Relaxed point defects in Gd3Ga5O12 (Ia-3d)

Each is one defect in a periodic cell, named by the atoms that it adds and removes. Nearby atoms may have rearranged, and its site needn't be the most stable one. Unless it was free, the lattice is the bulk crystal's, which may come from another functional.

One Ga vacancy (Ga19Gd12O48, net moment 1 μB), relaxed in r2SCAN:
79
Lattice="6.1878 6.1878 -6.1878 6.1878 6.1878 6.1878 6.1878 -6.1878 6.1878" pbc="T T T"
O 7.407 3.695 -3.429
Gd 7.744 6.123 -3.116
O 9.633 4.918 -2.442
O 5.786 5.468 -1.945
Gd 6.175 3.02 -1.542
O 8.595 2.75 -1.229
O 3.676 3.38 -1.232
O 9.935 8.928 -1.243
O 7.995 6.526 -0.625
O 11.713 4.327 -0.332
Ga 6.135 6.102 -0.211
Ga 9.256 1.545 -0.001
Ga 12.366 6.186 0.018
Ga 9.246 7.754 0.006
Gd 9.274 4.628 0.103
Gd 3.08 1.552 0.163
O 6.812 4.362 0.349
O 5.507 1.862 0.384
O 11.625 10.496 0.481
O 10.51 6.578 0.644
O 1.851 -0.373 0.713
O 7.999 0.367 0.669
O 10.011 2.632 1.255
Ga 6.197 3.112 1.574
Gd 12.353 3.089 1.577
Ga 12.307 9.22 1.594
O 5.81 -0.625 1.831
O 12.058 0.673 1.826
O 12.679 5.519 1.882
O 9.112 4.824 2.324
O 9.6 -1.176 2.413
O 3.443 1.237 2.449
O 7.442 2.432 2.747
O 4.933 3.742 2.747
O 7.378 7.307 2.736
O 11.016 8.577 2.795
Ga 10.814 0.06 3.02
Ga 9.253 -2.951 3.064
Ga 4.639 -0.011 3.13
Gd 7.727 0.087 3.107
Ga 9.299 3.114 3.097
Ga 15.47 3.102 3.137
Gd 10.695 6.107 3.052
Ga 13.914 6.194 3.093
Ga 15.471 9.253 3.111
O 8.529 7.475 3.364
O 7.417 -2.314 3.481
O 13.639 2.384 3.484
O 11.172 3.693 3.531
O 9.668 1.263 3.808
O 15.142 4.971 3.77
O 12.717 6.867 4.335
O 5.842 0.64 4.358
O 6.37 5.388 4.472
Ga 6.207 -3.104 4.659
Ga 12.416 3.038 4.701
Gd 6.213 3.169 4.682
O 8.626 3.415 4.972
O 10.45 5.916 5.469
O 16.692 6.566 5.53
O 8.071 -0.337 5.584
O 6.915 -4.34 5.836
O 13.007 4.373 5.827
O 11.831 1.792 5.999
Ga 9.303 -1.548 6.219
Ga 9.271 4.653 6.162
Gd 15.469 4.67 6.162
Ga 6.184 6.156 6.181
Ga 12.36 6.218 6.156
Gd 9.281 1.56 6.253
O 6.848 1.834 6.583
O 10.621 -0.364 6.878
O 14.78 2.83 7.391
O 9.967 3.483 7.434
O 8.623 -2.704 7.491
Gd 12.385 3.256 7.787
O 8.956 1.231 8.629
Gd 10.943 -0.063 9.399
O 11.169 2.399 9.617
